Relaxed structures: amorphous P0.5Zr0.5O1.37N0.59 on 4H-SiC

The learned potential PET-MAD made the insulator by melting and quenching. DFT then relaxed each cell, the stacks only partly.

A periodic stack with two interfaces, and hydrogen caps where the channel is cut (C120H24N23O54P17Si120Zr17), relaxed in r2SCAN:
375
Lattice="9.2284 5.328 0 -9.2284 5.328 0 0 0 45.7225" pbc="T T T"
Si 1.576 2.687 0.031
Si -9.212 5.32 -0.003
Si -4.609 7.963 -0.002
Si -1.519 2.624 0.063
Si -2.998 5.35 0.117
Si -6.178 5.379 0.055
C 4.636 4.454 0.5
C 3.111 7.131 0.525
C -3.093 1.785 0.609
C 0.042 1.772 0.625
C -4.601 4.498 0.629
C -0.012 7.07 0.562
C -1.526 9.771 0.604
C 1.542 9.759 0.64
C 3.084 1.805 0.69
C -1.506 4.398 0.688
C 1.571 4.449 0.671
C -3.066 7.128 0.664
Si 0.012 1.774 2.517
Si 3.076 1.783 2.543
Si -4.613 4.449 2.52
Si -1.528 4.431 2.542
Si 1.543 4.44 2.532
Si 4.621 4.443 2.469
Si -3.075 7.112 2.53
Si -0.002 7.099 2.48
Si 3.082 7.111 2.476
Si 6.144 7.103 2.499
Si -1.536 9.767 2.493
Si 1.535 9.763 2.513
C -1.538 0.888 3.142
C 1.538 0.888 3.142
C -6.152 3.552 3.142
C -3.076 3.552 3.142
C 0 3.552 3.142
C 3.076 3.552 3.142
C 6.152 3.552 3.142
C -4.614 6.216 3.142
C -1.538 6.216 3.142
C 1.538 6.216 3.142
C 4.614 6.216 3.142
C 0 8.88 3.142
Si -1.538 0.888 5.036
Si 1.538 0.888 5.036
Si -6.152 3.552 5.036
Si -3.076 3.552 5.036
Si 0 3.552 5.036
Si 3.076 3.552 5.036
Si 6.152 3.552 5.036
Si -4.614 6.216 5.036
Si -1.538 6.216 5.036
Si 1.538 6.216 5.036
Si 4.614 6.216 5.036
Si 0 8.88 5.036
C -3.076 1.776 5.666
C 0 1.776 5.666
C 3.076 1.776 5.666
C -7.69 4.44 5.666
C -4.614 4.44 5.666
C -1.538 4.44 5.666
C 1.538 4.44 5.666
C 4.614 4.44 5.666
C 7.69 4.44 5.666
C -3.076 7.104 5.666
C 0 7.104 5.666
C 3.076 7.104 5.666
Si -3.076 1.776 7.554
Si 0 1.776 7.554
Si 3.076 1.776 7.554
Si -7.69 4.44 7.554
Si -4.614 4.44 7.554
Si -1.538 4.44 7.554
Si 1.538 4.44 7.554
Si 4.614 4.44 7.554
Si 7.69 4.44 7.554
Si -3.076 7.104 7.554
Si 0 7.104 7.554
Si 3.076 7.104 7.554
C 0 0 8.178
C -4.614 2.664 8.178
C -1.538 2.664 8.178
C 1.538 2.664 8.178
C 4.614 2.664 8.178
C -6.152 5.328 8.178
C -3.076 5.328 8.178
C 0 5.328 8.178
C 3.076 5.328 8.178
C 6.152 5.328 8.178
C -1.538 7.992 8.178
C 1.538 7.992 8.178
Si 0 0 10.071
Si -4.614 2.664 10.071
Si -1.538 2.664 10.071
Si 1.538 2.664 10.071
Si 4.614 2.664 10.071
Si -6.152 5.328 10.071
Si -3.076 5.328 10.071
Si 0 5.328 10.071
Si 3.076 5.328 10.071
Si 6.152 5.328 10.071
Si -1.538 7.992 10.071
Si 1.538 7.992 10.071
C -3.076 1.776 10.702
C 0 1.776 10.702
C 3.076 1.776 10.702
C -7.69 4.44 10.702
C -4.614 4.44 10.702
C -1.538 4.44 10.702
C 1.538 4.44 10.702
C 4.614 4.44 10.702
C 7.69 4.44 10.702
C -3.076 7.104 10.702
C 0 7.104 10.702
C 3.076 7.104 10.702
H -3.076 1.776 11.772
H 0 1.776 11.772
H 3.076 1.776 11.772
H -7.69 4.44 11.772
H -4.614 4.44 11.772
H -1.538 4.44 11.772
H 1.538 4.44 11.772
H 4.614 4.44 11.772
H 7.69 4.44 11.772
H -3.076 7.104 11.772
H 0 7.104 11.772
H 3.076 7.104 11.772
H -3.076 1.776 15.632
H 0 1.776 15.632
H 3.076 1.776 15.632
H -7.69 4.44 15.632
H -4.614 4.44 15.632
H -1.538 4.44 15.632
H 1.538 4.44 15.632
H 4.614 4.44 15.632
H 7.69 4.44 15.632
H -3.076 7.104 15.632
H 0 7.104 15.632
H 3.076 7.104 15.632
C -3.076 1.776 16.702
C 0 1.776 16.702
C 3.076 1.776 16.702
C -7.69 4.44 16.702
C -4.614 4.44 16.702
C -1.538 4.44 16.702
C 1.538 4.44 16.702
C 4.614 4.44 16.702
C 7.69 4.44 16.702
C -3.076 7.104 16.702
C 0 7.104 16.702
C 3.076 7.104 16.702
Si 0 0 17.333
Si -4.614 2.664 17.333
Si -1.538 2.664 17.333
Si 1.538 2.664 17.333
Si 4.614 2.664 17.333
Si -6.152 5.328 17.333
Si -3.076 5.328 17.333
Si 0 5.328 17.333
Si 3.076 5.328 17.333
Si 6.152 5.328 17.333
Si -1.538 7.992 17.333
Si 1.538 7.992 17.333
C 0 0 19.227
C -4.614 2.664 19.227
C -1.538 2.664 19.227
C 1.538 2.664 19.227
C 4.614 2.664 19.227
C -6.152 5.328 19.227
C -3.076 5.328 19.227
C 0 5.328 19.227
C 3.076 5.328 19.227
C 6.152 5.328 19.227
C -1.538 7.992 19.227
C 1.538 7.992 19.227
Si -3.076 1.776 19.85
Si 0 1.776 19.85
Si 3.076 1.776 19.85
Si -7.69 4.44 19.85
Si -4.614 4.44 19.85
Si -1.538 4.44 19.85
Si 1.538 4.44 19.85
Si 4.614 4.44 19.85
Si 7.69 4.44 19.85
Si -3.076 7.104 19.85
Si 0 7.104 19.85
Si 3.076 7.104 19.85
C -3.076 1.776 21.738
C 0 1.776 21.738
C 3.076 1.776 21.738
C -7.69 4.44 21.738
C -4.614 4.44 21.738
C -1.538 4.44 21.738
C 1.538 4.44 21.738
C 4.614 4.44 21.738
C 7.69 4.44 21.738
C -3.076 7.104 21.738
C 0 7.104 21.738
C 3.076 7.104 21.738
Si -1.538 0.888 22.369
Si 1.538 0.888 22.369
Si -6.152 3.552 22.369
Si -3.076 3.552 22.369
Si 0 3.552 22.369
Si 3.076 3.552 22.369
Si 6.152 3.552 22.369
Si -4.614 6.216 22.369
Si -1.538 6.216 22.369
Si 1.538 6.216 22.369
Si 4.614 6.216 22.369
Si 0 8.88 22.369
C -1.538 0.888 24.262
C 1.538 0.888 24.262
C -6.152 3.552 24.262
C -3.076 3.552 24.262
C 0 3.552 24.262
C 3.076 3.552 24.262
C 6.152 3.552 24.262
C -4.614 6.216 24.262
C -1.538 6.216 24.262
C 1.538 6.216 24.262
C 4.614 6.216 24.262
C 0 8.88 24.262
Si 7.69 4.439 24.844
Si -3.075 1.776 24.898
Si -0.004 1.774 24.889
Si 3.075 1.776 24.864
Si -4.616 4.436 24.912
Si -1.537 4.442 24.912
Si 1.533 4.437 24.888
Si 4.607 4.434 24.908
Si -3.084 7.096 24.923
Si -0.005 7.099 24.896
Si 3.078 7.106 24.888
Si 1.537 9.761 24.897
C 3.056 1.765 26.718
C 7.673 4.43 26.689
C 3.079 7.102 26.749
C -0.015 1.758 26.781
C -4.636 4.428 26.804
C 1.525 4.425 26.764
C -1.543 4.465 26.808
C -0.03 7.102 26.783
C 6.152 7.095 26.787
C 1.519 9.754 26.819
C 4.593 4.42 26.869
C -3.109 7.092 26.872
Si 6.16 5.324 27.338
Si 9.19 5.31 27.339
Si 1.524 2.643 27.38
Si -6.169 5.33 27.358
Si 0.001 5.331 27.443
Si 3.042 5.346 27.381
Si -4.684 7.944 27.449
Si -1.556 8.003 27.352
Si 1.537 7.965 27.437
Si -1.539 2.669 27.453
Si -3.1 5.286 27.523
Si 4.607 7.969 27.45
O 6.405 5.181 29.001
O 8.926 5.174 29.014
O 2.876 5.473 29.034
O -6.255 5.585 29.015
O -1.58 8.319 29.018
N 1.621 2.503 29.118
N -1.473 2.908 29.127
O -3.156 5.169 29.119
O -5.011 7.756 29.119
N 1.545 7.758 29.106
O 4.699 7.921 29.054
N 0.293 5.369 29.178
P 7.659 4.448 29.585
P 1.619 6.285 29.632
P 2.902 1.698 29.669
Zr 0.08 3.583 30.314
Zr -3.456 3.578 30.478
O 7.605 4.487 31.055
O 1.804 6.16 31.147
O -6.413 6.854 31.162
O -4.777 4.7 31.461
N -1.637 3.52 31.575
O -3.93 2.272 32.154
O 1.262 9.324 32.155
O 0.6 3.833 32.397
O -0.616 7.369 32.357
Zr -6.357 5.069 32.475
Zr 1.278 7.403 32.715
P -0.852 3.787 32.938
Zr -1.607 8.945 33.004
O 3.269 8.357 33.368
O 7.491 5.742 33.481
O -1.355 5.034 33.65
P 4.748 7.863 33.552
O 5.815 3.713 33.806
N 0.772 0.889 34.122
N -1.057 2.747 34.194
O 4.701 6.543 34.343
P -0.759 1.175 34.405
O -3.713 3.583 34.381
O -6.06 5.646 34.456
O 1.112 6.598 34.575
O -0.745 8.954 34.773
Zr 5.889 5.105 35.167
P -7.317 6.059 35.218
Zr -1.966 4.168 35.518
O 7.901 6.073 35.825
O -0.963 5.913 35.962
P 0.553 6.324 35.976
O 2.227 1.93 36.153
O -7.806 5.047 36.332
N 6.365 3.751 36.679
N 1.443 5.189 36.675
Zr -0.643 9.276 36.729
O -0.453 3.423 36.797
O 0.571 7.648 36.788
O 4.685 5.863 36.996
O -3.075 3.572 37.214
P 0.538 4.291 37.603
Zr 1.544 1.192 37.965
P -3.074 8.568 38.164
O 1.262 3.199 38.542
P 4.72 5.933 38.482
O -3.954 7.327 38.452
O 0.11 10.509 38.501
P -3.037 3.325 38.716
O -0.101 5.172 38.705
N -1.584 8.414 38.721
P 2.294 7.603 38.876
O 5.632 7.15 38.961
N 5.351 4.515 39.121
O -6.345 6.044 39.238
N 3.293 6.272 39.255
O -1.69 3.218 39.369
O -3.948 4.362 39.38
Zr -0.351 9.273 40.041
Zr -4.621 6.212 40.157
N 1.338 7.672 40.156
Zr -0.007 4.086 40.438
P 5.657 4.262 40.81
N -3.706 7.989 41.104
N 7.139 4.763 41.16
O -1.161 5.319 41.434
Zr 2.892 6.372 41.372
O 4.569 5.172 41.454
O 0.384 10.432 41.598
O -0.576 2.638 41.778
N 1.651 4.692 41.809
O -6.182 6.901 41.887
N 3.387 8.411 41.924
O -3.205 2.669 42.05
N -3.968 5.083 42.136
P -4.424 3.539 42.474
Zr 7.897 6.095 42.663
Zr -7.45 4.324 42.824
Zr -1.76 4.081 42.861
Zr -3.063 7.048 42.876
P 1.539 4.423 43.373
P -6.137 7.103 43.391
N 1.432 8.079 43.942
N 1.876 2.835 43.952
N 0.132 4.839 44.024
O 2.758 5.292 44.021
O 6.422 5.465 43.993
N -4.715 7.678 43.986
O -4.471 3.153 44.058
O -9.208 5.335 44.075
N -6.4 5.649 44.083
O -1.758 7.967 44.051
O -1.492 2.484 44.166
O -2.639 5.407 44.248
Si 6.209 5.358 45.597
Si 1.514 7.997 45.625
Si -4.574 2.761 45.674
Si 0.018 5.256 45.705
Si 3.064 5.342 45.702
Si -1.544 7.997 45.681

A periodic stack with two interfaces, and hydrogen caps where the channel is cut (C120H24N23O54P17Si120Zr17), relaxed in r2SCAN:
375
Lattice="9.2284 5.328 0 -9.2284 5.328 0 0 0 43.5667" pbc="T T T"
Si -4.579 2.687 0.007
Si -4.563 8.011 0.029
Si 1.589 8.023 0.029
Si -3.057 5.381 0.066
Si -1.518 8.011 0.082
C 4.642 4.474 0.536
C 0.027 1.84 0.59
C 3.123 1.806 0.627
C -7.673 4.462 0.625
C -4.591 4.477 0.594
C -1.529 4.487 0.623
C 1.573 4.468 0.631
C 7.737 4.466 0.595
C 0.034 7.118 0.577
C -3.057 1.806 0.65
C -3.052 7.134 0.701
C 3.108 7.135 0.67
Si -3.074 1.778 2.513
Si 0.004 1.789 2.487
Si 3.084 1.782 2.513
Si -7.691 4.443 2.508
Si -4.611 4.443 2.506
Si -1.536 4.444 2.515
Si 1.545 4.443 2.506
Si 4.616 4.447 2.48
Si 7.702 4.448 2.497
Si 0.01 7.104 2.503
Si 3.083 7.106 2.525
Si -3.075 7.107 2.556
C -1.538 0.888 3.142
C 1.538 0.888 3.142
C -6.152 3.552 3.142
C -3.076 3.552 3.142
C 0 3.552 3.142
C 3.076 3.552 3.142
C 6.152 3.552 3.142
C -4.614 6.216 3.142
C -1.538 6.216 3.142
C 1.538 6.216 3.142
C 4.614 6.216 3.142
C 0 8.88 3.142
Si -1.538 0.888 5.036
Si 1.538 0.888 5.036
Si -6.152 3.552 5.036
Si -3.076 3.552 5.036
Si 0 3.552 5.036
Si 3.076 3.552 5.036
Si 6.152 3.552 5.036
Si -4.614 6.216 5.036
Si -1.538 6.216 5.036
Si 1.538 6.216 5.036
Si 4.614 6.216 5.036
Si 0 8.88 5.036
C -3.076 1.776 5.666
C 0 1.776 5.666
C 3.076 1.776 5.666
C -7.69 4.44 5.666
C -4.614 4.44 5.666
C -1.538 4.44 5.666
C 1.538 4.44 5.666
C 4.614 4.44 5.666
C 7.69 4.44 5.666
C -3.076 7.104 5.666
C 0 7.104 5.666
C 3.076 7.104 5.666
Si -3.076 1.776 7.554
Si 0 1.776 7.554
Si 3.076 1.776 7.554
Si -7.69 4.44 7.554
Si -4.614 4.44 7.554
Si -1.538 4.44 7.554
Si 1.538 4.44 7.554
Si 4.614 4.44 7.554
Si 7.69 4.44 7.554
Si -3.076 7.104 7.554
Si 0 7.104 7.554
Si 3.076 7.104 7.554
C 0 0 8.178
C -4.614 2.664 8.178
C -1.538 2.664 8.178
C 1.538 2.664 8.178
C 4.614 2.664 8.178
C -6.152 5.328 8.178
C -3.076 5.328 8.178
C 0 5.328 8.178
C 3.076 5.328 8.178
C 6.152 5.328 8.178
C -1.538 7.992 8.178
C 1.538 7.992 8.178
Si 0 0 10.071
Si -4.614 2.664 10.071
Si -1.538 2.664 10.071
Si 1.538 2.664 10.071
Si 4.614 2.664 10.071
Si -6.152 5.328 10.071
Si -3.076 5.328 10.071
Si 0 5.328 10.071
Si 3.076 5.328 10.071
Si 6.152 5.328 10.071
Si -1.538 7.992 10.071
Si 1.538 7.992 10.071
C -3.076 1.776 10.702
C 0 1.776 10.702
C 3.076 1.776 10.702
C -7.69 4.44 10.702
C -4.614 4.44 10.702
C -1.538 4.44 10.702
C 1.538 4.44 10.702
C 4.614 4.44 10.702
C 7.69 4.44 10.702
C -3.076 7.104 10.702
C 0 7.104 10.702
C 3.076 7.104 10.702
H -3.076 1.776 11.772
H 0 1.776 11.772
H 3.076 1.776 11.772
H -7.69 4.44 11.772
H -4.614 4.44 11.772
H -1.538 4.44 11.772
H 1.538 4.44 11.772
H 4.614 4.44 11.772
H 7.69 4.44 11.772
H -3.076 7.104 11.772
H 0 7.104 11.772
H 3.076 7.104 11.772
H -3.076 1.776 15.632
H 0 1.776 15.632
H 3.076 1.776 15.632
H -7.69 4.44 15.632
H -4.614 4.44 15.632
H -1.538 4.44 15.632
H 1.538 4.44 15.632
H 4.614 4.44 15.632
H 7.69 4.44 15.632
H -3.076 7.104 15.632
H 0 7.104 15.632
H 3.076 7.104 15.632
C -3.076 1.776 16.702
C 0 1.776 16.702
C 3.076 1.776 16.702
C -7.69 4.44 16.702
C -4.614 4.44 16.702
C -1.538 4.44 16.702
C 1.538 4.44 16.702
C 4.614 4.44 16.702
C 7.69 4.44 16.702
C -3.076 7.104 16.702
C 0 7.104 16.702
C 3.076 7.104 16.702
Si 0 0 17.333
Si -4.614 2.664 17.333
Si -1.538 2.664 17.333
Si 1.538 2.664 17.333
Si 4.614 2.664 17.333
Si -6.152 5.328 17.333
Si -3.076 5.328 17.333
Si 0 5.328 17.333
Si 3.076 5.328 17.333
Si 6.152 5.328 17.333
Si -1.538 7.992 17.333
Si 1.538 7.992 17.333
C 0 0 19.227
C -4.614 2.664 19.227
C -1.538 2.664 19.227
C 1.538 2.664 19.227
C 4.614 2.664 19.227
C -6.152 5.328 19.227
C -3.076 5.328 19.227
C 0 5.328 19.227
C 3.076 5.328 19.227
C 6.152 5.328 19.227
C -1.538 7.992 19.227
C 1.538 7.992 19.227
Si -3.076 1.776 19.85
Si 0 1.776 19.85
Si 3.076 1.776 19.85
Si -7.69 4.44 19.85
Si -4.614 4.44 19.85
Si -1.538 4.44 19.85
Si 1.538 4.44 19.85
Si 4.614 4.44 19.85
Si 7.69 4.44 19.85
Si -3.076 7.104 19.85
Si 0 7.104 19.85
Si 3.076 7.104 19.85
C -3.076 1.776 21.738
C 0 1.776 21.738
C 3.076 1.776 21.738
C -7.69 4.44 21.738
C -4.614 4.44 21.738
C -1.538 4.44 21.738
C 1.538 4.44 21.738
C 4.614 4.44 21.738
C 7.69 4.44 21.738
C -3.076 7.104 21.738
C 0 7.104 21.738
C 3.076 7.104 21.738
Si -1.538 0.888 22.369
Si 1.538 0.888 22.369
Si -6.152 3.552 22.369
Si -3.076 3.552 22.369
Si 0 3.552 22.369
Si 3.076 3.552 22.369
Si 6.152 3.552 22.369
Si -4.614 6.216 22.369
Si -1.538 6.216 22.369
Si 1.538 6.216 22.369
Si 4.614 6.216 22.369
Si 0 8.88 22.369
C -1.538 0.888 24.262
C 1.538 0.888 24.262
C -6.152 3.552 24.262
C -3.076 3.552 24.262
C 0 3.552 24.262
C 3.076 3.552 24.262
C 6.152 3.552 24.262
C -4.614 6.216 24.262
C -1.538 6.216 24.262
C 1.538 6.216 24.262
C 4.614 6.216 24.262
C 0 8.88 24.262
Si -4.614 4.439 24.819
Si 0.002 1.764 24.913
Si 3.064 1.778 24.901
Si -1.539 4.439 24.851
Si 1.517 4.431 24.929
Si 4.6 4.431 24.879
Si 7.69 4.439 24.922
Si -3.076 7.098 24.904
Si 0.002 7.095 24.896
Si 3.073 7.087 24.886
Si 6.149 7.102 24.871
Si 1.525 9.764 24.93
C -4.634 4.417 26.645
C -1.576 4.419 26.705
C 4.559 4.393 26.74
C -0.036 1.73 26.815
C 3.03 1.755 26.785
C 3.066 7.036 26.766
C -3.082 7.071 26.833
C -0.014 7.086 26.786
C 6.129 7.091 26.775
C 1.445 4.404 26.861
C 7.65 4.426 26.88
C 1.501 9.737 26.883
Si -1.554 2.664 27.32
Si -6.14 5.298 27.296
Si -3.116 5.263 27.326
Si 6.051 5.303 27.343
Si 4.568 7.985 27.272
Si 3.019 5.24 27.439
Si -0.12 5.332 27.434
Si -4.656 7.955 27.425
Si -1.531 7.961 27.415
Si 1.471 2.608 27.542
Si 1.555 7.914 27.468
Si 9.182 5.319 27.579
O -4.721 2.909 28.918
O -5.772 5.141 28.911
O -1.515 2.918 28.969
O 5.798 5.355 28.952
O 1.673 7.656 29.045
O -4.706 7.931 29.016
N -3.196 4.886 29.087
O 2.935 5.028 29.055
O -1.297 7.951 29.084
N 1.411 2.495 29.246
N -0.721 5.436 29.183
N -0.054 0.151 29.355
P -4.661 4.316 29.599
P -1.765 4.234 29.788
P -1.001 6.851 30.154
P 1.05 1.293 30.301
P 5.425 5.683 30.427
Zr 3.265 2.992 30.573
Zr 2.212 6.308 30.56
O 4.276 6.605 30.647
P 8.196 5.509 30.771
N -6.741 6.353 30.914
N 6.77 6.335 30.963
O -4.813 4.282 31.07
O 5.094 4.315 31.056
O -2.199 6.748 31.084
O 0.208 6.934 31.055
N -1.721 3.987 31.305
O -1.321 9.469 31.391
N -0.096 1.263 31.482
N 1.987 4.422 31.595
O -4.728 7.5 32.116
Zr -5.653 5.615 32.649
Zr -3.071 8.598 32.592
N 2.518 6.592 32.652
Zr -1.411 5.226 32.888
Zr -2.257 1.758 33.045
P 2.016 5.034 33.1
O 5.026 7.484 33.18
O 1.789 1.148 33.273
O 6.113 5.21 33.502
O -1.409 7.4 33.507
O -3.307 5.585 33.609
P 3.477 7.523 33.581
N -6.132 3.733 33.652
O -1.614 3.509 34.008
O 3.151 4.423 33.993
N 0.63 5.011 33.98
O -3.804 8.403 34.54
O -1.076 9.441 34.682
O -0.957 1.191 34.791
P -7.285 6.434 34.786
N -5.711 6.165 34.932
P -0.921 7.901 34.891
N 3.312 6.839 35.066
O 0.532 7.625 35.086
Zr 4.76 5.057 35.167
Zr -3.808 6.54 35.304
O 1.384 2.38 35.402
N -8.054 5.156 35.411
Zr -0.297 3.498 35.603
P 8.818 5.291 35.578
Zr -6.338 3.689 35.839
O -1.84 7.379 35.984
O -4.171 3.593 36.103
Zr 1.53 6.068 36.105
O 5.711 6.489 36.312
O -0.519 5.295 36.595
O -1.855 2.942 36.825
P -3.347 2.574 36.913
O 4.079 4.161 36.955
N 8.296 5.14 37.012
O 1.65 4.143 37.072
N 1.95 7.657 37.246
O -6.072 5.024 37.309
O -3.907 6.316 37.431
P 2.922 3.631 37.862
P -5.327 6.068 38.132
N 3.017 2.076 38.229
Zr -1.53 6.158 38.34
O -3.795 2.61 38.398
O -0.826 8.285 38.418
P -0.668 9.874 38.451
Zr 1.256 7.91 39.053
N 0.803 10.018 39.142
O 2.756 4.362 39.211
O -2.288 4.654 39.306
O 7.443 5.149 39.31
O 0.261 6.032 39.293
N -5.232 5.38 39.583
O 0.368 2.38 39.931
O -2.845 7.186 39.87
O 3.096 7.454 39.882
Zr -3.988 3.886 40.039
Zr 1.127 4.218 40.525
Zr -7.431 6.131 40.458
Zr -1.354 1.111 40.832
P -2.991 7.146 41.339
P 3.157 7.155 41.392
N 0.161 0.258 41.797
N 2.939 5.631 41.802
N 4.477 7.988 41.846
O -1.737 2.795 41.93
O 1.852 2.805 41.914
O 0.051 5.133 41.93
O 6.442 5.515 41.925
O -3.092 5.645 41.911
O -4.256 7.864 41.909
O 1.812 7.954 41.919
O -6.278 5.447 41.961
O -1.727 7.802 41.985
Si 0.06 0.062 43.495
Si 1.609 2.712 43.545
Si 0.034 5.315 43.54
Si 3.077 5.382 43.508
Si 6.213 5.385 43.517
Si -1.554 2.723 43.554
Si -6.152 5.364 43.561
